Relaxed structures: amorphous Ge42As13Te45

A learned potential made each cell by melting and quenching, and DFT then relaxed it at 0 K.

A cell of the glass, with its volume free (As14Ge43Te46), relaxed in r2SCAN+rVV10:
103
Lattice="14.5411 0 0 0 14.5411 0 0 0 14.5411" pbc="T T T"
Ge 7.601 6.555 0.181
Ge 3.899 4.306 0.308
Te 13.338 9.145 0.273
Te 9.394 4.338 0.434
Ge 3.924 8.817 0.571
Ge 10.632 9.197 0.716
Te 12.996 2.24 0.868
Te 9.675 0.094 1.106
Ge 2.816 13.947 1.122
Ge 10.288 11.944 1.31
As 13.432 12.887 1.621
Te 7.769 10.979 1.694
Te 4.628 6.386 1.814
Ge 11.465 4.974 2.138
Te 2.472 2.995 2.194
Te 5.191 14.25 2.16
Ge 12.093 0.377 2.514
Te 10.085 7.302 2.676
Te 6.932 3.473 2.829
Te 1.797 6.909 2.815
Ge 1.597 9.814 3.025
Te 1.093 13.489 3.01
Ge 4.782 2.046 3.216
Te 4.275 10.063 3.443
As 12.617 10.457 3.728
As 10.609 11.89 3.911
As 8.719 10.327 4.135
Te 10.492 3.418 4.24
Ge 6.864 12.101 4.176
Te 14.102 2.498 4.454
Te 13.548 6.444 4.515
Ge 11.695 8.305 4.493
Te 8.253 14.425 4.484
Te 6.841 7.33 4.62
As 3.53 4.403 4.892
Ge 6.89 4.748 5.149
Ge 2.67 6.63 5.339
Ge 4.5 8.29 5.358
Ge 10.894 13.946 5.539
As 4.988 1.591 5.688
Ge 1.708 2.986 5.844
Te 1.418 9.958 5.77
Ge 13.558 10.897 5.945
As 2.717 0.729 6.027
Ge 12.584 4.077 6.01
As 9.159 4.809 6.132
Te 13.894 13.447 6.195
Te 10.169 8.494 6.616
As 5.14 3.863 6.699
Ge 6.851 0.101 6.789
Ge 0.656 6.699 6.799
Te 5.462 12.272 6.821
As 8.676 2.774 7.418
Ge 7.084 8.708 7.565
As 4.558 9.275 7.59
Ge 11.747 10.311 7.615
Te 11.19 1.951 7.774
Te 0.67 4.173 7.9
Te 10.461 12.572 8.045
Ge 2.155 12.224 8.451
Te 2.518 0.417 8.633
Te 6.719 6.144 8.61
Te 3.294 7.182 8.641
Ge 12.807 13.985 8.656
Ge 12.471 6.69 8.806
Ge 0.918 8.431 8.772
Ge 6.004 12.107 9.429
Te 6.014 1.756 9.625
Ge 8.001 3.858 9.703
Te 7.78 10.092 9.938
Te 11.904 9.167 9.99
Te 0.042 12.507 10.207
Ge 7.542 14.019 10.238
Ge 3.848 11.297 10.342
Ge 11.452 2.672 10.371
Te 0.044 6.411 10.417
Te 10.685 5.241 10.472
Te 2.91 4.015 10.821
Ge 6.702 7.742 10.928
Ge 14.319 9.979 11.054
Te 13.8 1.944 11.235
Ge 4.558 9.016 11.355
As 2.907 0.304 11.724
Te 9.45 1.784 11.82
Ge 4.527 2.18 11.782
Ge 4.247 12.826 12.269
Te 10.458 11.897 12.531
Te 6.429 5.277 12.606
Te 2.492 7.922 12.749
Te 6.726 13.542 12.753
Ge 13.27 7.042 12.868
Ge 2.491 5.292 13.048
Ge 13.029 11.169 12.95
Te 9.519 7.874 13.106
Ge 11.075 5.7 13.211
Ge 10.662 14.453 13.199
Ge 12.999 0.636 13.366
Te 6.086 9.399 13.589
As 5.745 2.997 13.842
As 14.312 13.141 13.873
Te 2.073 1.317 14.002
Te 0.116 5.132 14.128
Te 3.08 11.737 14.347

A cell of the glass, with its volume free (As12Ge41Te44), relaxed in r2SCAN+rVV10:
97
Lattice="14.2834 0 0 0 14.2834 0 0 0 14.2834" pbc="T T T"
Ge 5.597 11.519 0.044
Te 3.028 6.788 0.309
Ge 11.507 11.08 0.421
Te 7.1 9.411 0.499
Te 9.308 6.437 0.866
Te 10.249 1.813 1.611
As 9.007 12.298 1.831
Te 13.036 12.938 1.765
As 1.386 5.486 1.864
Ge 12.657 2.735 2.048
Ge 4.338 12.255 2.038
Ge 7.865 4.554 2.074
Te 2.058 10.909 2.078
Ge 3.844 0.46 2.294
Te 11.382 9.119 2.296
Te 5.675 5.904 2.543
Ge 10.742 13.781 2.708
Te 12.058 5.152 2.907
Ge 7.321 9.703 3.076
Te 6.334 1.161 3.286
Te 0.871 7.49 3.427
As 9.641 10.612 3.555
Ge 7.413 13.103 3.64
Te 2.903 3.854 3.71
As 13.742 1.561 3.93
Ge 3.279 8.686 3.885
As 5.686 11.372 3.905
Ge 6.891 7.511 4.148
As 8.354 4.302 4.577
Te 2.661 13.811 4.577
Ge 10.776 3.789 4.811
Ge 0.508 3.629 4.876
As 9.057 6.652 4.867
Ge 10.8 13.839 5.214
Ge 13.661 5.94 5.364
As 11.936 1.735 5.631
Ge 3.271 1.828 5.569
Te 2.266 10.391 5.776
Te 4.959 7.456 5.93
Ge 8.488 12.94 5.876
Te 12.035 8.67 5.957
Te 13.134 12.706 6.015
As 5.596 1.924 6.609
Ge 5.684 4.663 6.579
Ge 5.02 10.351 6.577
Te 8.333 10.332 6.654
Te 1.315 2.576 7.202
Te 11.772 4.575 7.202
Te 1.347 6.527 7.224
Ge 6.676 14.054 7.248
Ge 8.574 7.259 7.35
Ge 12.915 10.582 7.584
Te 4.367 12.882 7.69
Ge 11.052 7.065 7.812
Ge 0.968 9.498 8.002
Te 7.915 4.731 8.199
Ge 0.993 13.92 8.228
Te 9.956 0.952 8.738
Te 4.083 4.802 8.902
Ge 4.887 2.252 9.034
Te 4.956 9.154 9.087
Ge 7.544 9.939 9.191
Ge 7.625 0.03 9.476
Ge 0.135 6.352 9.51
Te 11.226 11.052 9.607
As 12.488 7.832 9.697
Te 1.522 11.525 9.831
Te 2.657 1.304 10.12
Ge 4.22 11.613 10.133
Ge 11.3 13.57 10.207
Te 13.648 0.353 10.304
Ge 8.643 7.887 10.309
Te 13.854 4.016 10.462
Ge 6.321 4.819 10.456
As 6.835 2.021 10.695
Te 7.474 12.021 10.805
Te 1.776 7.594 11.148
Te 10.068 4.731 11.476
Ge 3.852 13.751 11.539
Ge 11.486 6.934 11.791
Te 6.492 7.19 11.848
As 2.564 5.427 12.407
Ge 5.507 0.995 12.498
Te 9.971 8.901 12.467
Te 4.022 10.088 12.727
Te 10.694 14.051 12.684
Ge 0.194 4.75 12.904
Te 13.552 10.711 12.878
Ge 8.077 5.314 13.14
Ge 13.354 13.637 13.178
Te 2.243 13.713 13.594
Te 7.17 13.706 13.744
Te 13.121 6.761 13.828
Ge 1.784 11.121 13.75
Te 4.739 3.005 13.979
Te 14.244 2.451 14.24
Ge 7.403 3.07 14.28

A cell of the glass, with its volume free (As14Ge43Te46), relaxed in r2SCAN+rVV10:
103
Lattice="14.5712 0 0 0 14.5712 0 0 0 14.5712" pbc="T T T"
Ge 3.553 7.431 0.057
Ge 4.527 11.501 0.08
Ge 9.263 12.492 0.052
Ge 14.068 3.496 0.37
As 13.664 5.947 0.492
Ge 13.624 12.133 0.525
Ge 11.188 6.041 0.649
Te 5.206 14.154 0.583
Ge 6.392 9.885 0.658
Te 6.762 4.92 0.79
Ge 1.672 8.879 1.095
Ge 12.065 14.41 1.058
Te 2.626 5.157 1.233
As 9.873 8.05 1.297
Ge 3.365 1.474 1.352
As 9.572 14.49 1.517
As 8.498 10.716 1.658
Te 2.603 11.277 1.809
Te 10.344 3.867 1.955
As 1.367 0.358 2.293
Ge 0.186 2.533 2.561
Te 5.747 8.178 2.622
Ge 14.179 6.189 2.93
Ge 8.223 7.311 3.024
Ge 8.032 4.81 3.124
As 0.262 8.559 3.098
As 7.572 12.516 3.107
As 11.309 8.653 3.283
Te 4.801 2.394 3.355
Te 12.521 1.477 3.585
Te 13.859 11.723 3.68
Te 10.11 12.953 3.681
As 1.12 4.426 3.966
As 4.722 13.116 4.131
Te 11.993 6.335 4.38
Ge 13.904 14.124 4.703
As 1.647 0.405 4.777
As 6.212 11.197 4.805
Te 7.98 1.491 4.857
Te 9.215 8.884 4.875
Te 1.971 8.753 5.087
Ge 6.875 3.945 5.345
Ge 3.049 2.973 5.398
Ge 1.156 11.255 5.507
As 2.849 13.031 5.763
Ge 5.962 14.542 5.792
Te 14.48 4.374 6.307
Te 4.116 5.281 6.545
Te 8.959 5.151 6.63
Ge 7.069 12.528 6.753
As 10.858 3.344 6.854
Ge 13.094 13.784 6.945
Ge 9.413 1.366 7.11
Te 12.739 9.673 7.087
Ge 4.373 10.134 7.142
Te 9.533 11.681 7.208
Te 4.214 1.165 7.319
Ge 14.273 11.7 7.552
Ge 10.757 13.933 7.643
Te 6.495 8.562 7.7
Ge 0.386 7.889 7.892
Ge 5.93 3.278 7.959
Ge 1.852 5.547 7.954
Te 14.223 1.203 8.128
Ge 12.032 6.412 8.329
Te 5.435 12.089 8.829
Te 9.969 8.024 8.957
Te 2.4 9.448 8.994
Te 7.771 1.322 9.126
Te 11.391 3.859 9.377
Te 2.073 3.352 9.534
Te 7.421 5.342 9.466
Ge 6.931 10.071 9.867
Ge 11.943 9.6 10.024
Ge 4.59 3.083 10.105
Te 0.345 12.145 10.064
Ge 3.825 7.167 10.187
Te 10.941 14.319 10.231
Ge 13.585 14.43 10.25
Te 13.552 7.337 10.409
Ge 8.934 3.404 10.605
Ge 9.174 11.17 10.808
Ge 5.171 9.056 11.301
Te 4.498 0.788 11.377
Ge 8.923 7.421 11.5
Te 5.496 4.965 11.69
Ge 1.02 9.351 11.842
Te 2.151 6.924 12.328
Te 3.533 10.945 12.261
Ge 14.267 0.865 12.466
Te 10.444 9.351 12.521
Te 7.541 12.495 12.621
Te 0.893 3.279 12.67
Te 10.382 5.196 12.773
Te 8.429 1.324 13.15
Te 6.617 8.12 13.31
Te 11.575 12.551 13.308
Ge 5.737 1.707 13.536
Te 0.967 13.548 13.713
Te 12.178 1.885 13.834
Ge 3.457 3.326 14.018
Te 14.099 9.447 14.197
Ge 8.785 3.653 14.323

A cell of the glass, with its volume free (As12Ge41Te44), relaxed in r2SCAN+rVV10:
97
Lattice="14.292 0 0 0 14.292 0 0 0 14.292" pbc="T T T"
Ge 10.199 0.75 0.022
Te 3.771 9.71 0.126
Te 13.784 9.738 0.348
Te 6.813 3.028 0.536
Te 7.679 9.946 0.48
As 10.768 3.121 0.696
Te 1.953 5.713 0.882
Ge 3.284 0.472 0.959
Ge 9.844 11.289 1.145
Ge 6.168 5.633 1.291
Ge 5.448 11.503 1.638
Ge 1.67 13.028 1.657
Ge 2.491 8.122 1.905
Te 0.126 2.488 2.008
Te 12.459 6.298 1.979
As 9.825 13.61 2.039
Te 8.52 6.221 2.517
Te 7.323 14.105 2.56
Ge 0.043 8.461 2.784
Te 13.63 13.42 2.846
Te 4.83 8.306 3.142
Te 10.835 9.998 3.21
Ge 4.262 0.757 3.426
Ge 13.363 10.775 3.42
Te 5.022 4.328 3.541
Te 3.393 12.351 3.539
Ge 13.521 4.417 3.573
Ge 8.42 1.951 3.704
Ge 10.985 1.385 3.871
Te 2.161 1.774 4.779
Te 11.242 3.891 4.77
Ge 7.537 6.745 4.849
Te 7.256 10.863 4.778
As 1.241 4.979 5.044
As 5.062 6.56 5.021
Ge 6.586 2.86 5.251
Te 1.607 7.604 5.479
Ge 1.218 13.716 5.581
As 8.616 8.815 5.847
Te 9.537 0.778 6.115
Te 11.391 6.924 6.158
Te 13.803 10.84 6.226
Te 5.792 14.244 6.204
Te 13.266 0.829 6.454
Te 7.929 4.804 6.579
As 9.903 12.474 6.596
Te 3.431 10.532 6.798
Ge 5.77 11.665 6.764
As 14.168 4.768 7.13
Ge 12.29 12.813 7.35
Ge 12.767 8.693 7.528
Te 4.031 3.583 7.622
Ge 0.416 7.102 7.776
As 7.461 8.483 8.018
Ge 4.383 1.029 8.162
Te 2.227 13.839 8.384
Ge 1.535 3.464 8.48
Ge 10.632 5.935 8.55
Ge 7.114 10.84 8.66
Te 10.22 3.336 8.81
Ge 0.267 1.294 8.896
Te 4.283 7.288 9.118
Te 8.944 12.694 9.054
Ge 3.622 9.88 9.31
Ge 9.383 7.895 9.456
Te 11.375 9.593 9.556
Ge 1.76 6.843 9.843
Te 13.238 12.589 9.75
Ge 6.254 3.572 10.101
Te 12.77 5.879 10.22
As 1.302 10.098 10.321
Te 5.623 1 10.434
As 1.523 4.586 10.746
Ge 11.454 0.087 10.796
Te 5.575 10.92 10.759
Ge 11.473 3.753 11.064
Te 4.084 4.653 11.677
Te 13.392 2.063 11.75
As 1.475 8.194 11.822
Ge 8.798 8.28 11.831
Ge 4.517 7.431 11.882
Te 1.739 12.202 11.872
Te 8.569 0.711 12.292
Te 6.979 6.486 12.35
Ge 8.447 10.872 12.326
Ge 7.672 3.331 12.354
Ge 13.232 7.864 12.353
Ge 9.922 4.279 12.953
Te 2.315 1.77 13.207
As 10.869 10.987 13.235
Te 12.078 13.356 13.232
Te 10.387 6.865 13.474
Te 4.98 13.252 13.928
Ge 13.805 5.88 14.028
Ge 13.109 3.391 14.19
Ge 3.877 3.675 14.265
Ge 1.618 11.188 14.273

A cell of the glass, with its volume free (As14Ge43Te46), relaxed in r2SCAN+rVV10:
103
Lattice="14.6406 0 0 0 14.6406 0 0 0 14.6406" pbc="T T T"
Ge 14.299 8.14 0.13
Te 1.83 9.656 0.063
Te 10.642 13.356 0.739
Te 11.131 6.426 0.789
Ge 5.685 13.544 0.869
As 3.041 6.374 1.239
Te 12.679 10.044 1.198
Ge 12.565 4.322 1.294
Ge 1.023 13.445 1.725
Ge 0.68 6.802 1.943
Te 7.012 11.429 1.902
Te 11.157 2.3 2.002
Te 5.308 3.208 2.095
Ge 0.598 10.838 2.094
As 1.173 3.177 2.296
Te 4.449 8.146 2.557
Te 8.153 8.237 2.619
Ge 3.161 4.544 2.838
As 4.089 14.084 2.773
As 14.212 4.886 3.028
Te 8.136 0.735 3.138
Te 13.626 14.463 3.129
Ge 10.174 6.771 3.183
Te 3.778 11.554 3.397
Te 0.596 8.666 3.774
Ge 6.333 7.027 4.181
Ge 5.932 14.585 4.383
Te 9.759 4.602 4.566
Te 10.925 12.108 4.817
Ge 6.911 4.477 4.923
Te 11.504 8.228 4.995
Ge 8.961 13.758 5.046
Ge 3.246 8.305 5.221
Te 3.055 5.568 5.253
Ge 9.291 9.919 5.343
Ge 14.425 13.869 5.529
As 2.161 0.024 5.602
Ge 2.578 12.208 5.603
Te 5.146 2.069 5.774
Te 0.105 11.278 5.793
As 6.835 12.657 5.751
Te 0.384 3.043 5.95
Ge 12.492 2.022 6.216
Te 5.989 8.741 6.238
Ge 10.518 6.26 6.698
Ge 8.048 7.08 7.099
Te 9.317 0.731 7.185
Te 13.689 5.643 7.19
As 13.385 0.096 7.531
Te 6.764 4.872 7.548
Te 1.662 8.177 7.697
Te 3.963 11.573 7.693
Ge 12.459 9.82 7.861
Ge 7.13 13.926 7.867
Ge 5.191 0.893 8.102
Ge 11.294 13.468 8.143
Te 9.73 10.167 8.209
Te 2.458 0.109 8.279
Ge 12.552 3.498 8.266
Ge 1.4 2.629 8.356
Ge 1.54 10.719 8.652
As 3.054 4.38 9.033
Te 12.623 7.473 9.135
Te 10.231 4.16 9.273
As 8.788 7.951 9.289
Ge 3.35 7.661 9.803
As 6.099 2.211 10.007
Te 13.311 11.405 10.001
Te 14.151 2.56 10.143
Ge 7.69 13.107 10.195
Te 6.249 10.919 10.337
Te 11.545 0.182 10.636
Ge 9.334 1.829 10.583
Te 1.409 5.79 10.588
Ge 3.972 3.135 10.932
Ge 10.241 6.445 10.851
Te 2.576 9.975 11.057
Ge 7.084 8.214 11.172
Ge 9.884 12.975 11.493
Te 5.931 0.031 11.569
Te 7.642 5.551 11.625
Te 2.423 1.109 11.659
As 11.342 10.955 11.788
Te 13.706 7.723 12.296
Ge 0.156 10.264 12.29
As 4.53 4.538 12.865
Ge 5.626 10.72 12.961
Te 9.486 2.5 13.181
As 2.289 5.452 13.274
Te 4.97 8.189 13.279
Te 8.944 8.829 13.334
Te 13.461 3.818 13.547
Ge 8.719 13.342 13.631
Te 3.894 12.43 13.823
Ge 12.418 11.934 13.923
Te 14.522 13.518 13.89
Ge 7.107 0.735 14.089
Ge 7.76 11.082 14.077
Ge 11.715 1.177 14.219
As 2.518 1.36 14.234
Ge 4.793 2.436 14.238
Ge 7.227 6.809 14.163
Ge 1.276 3.472 14.437
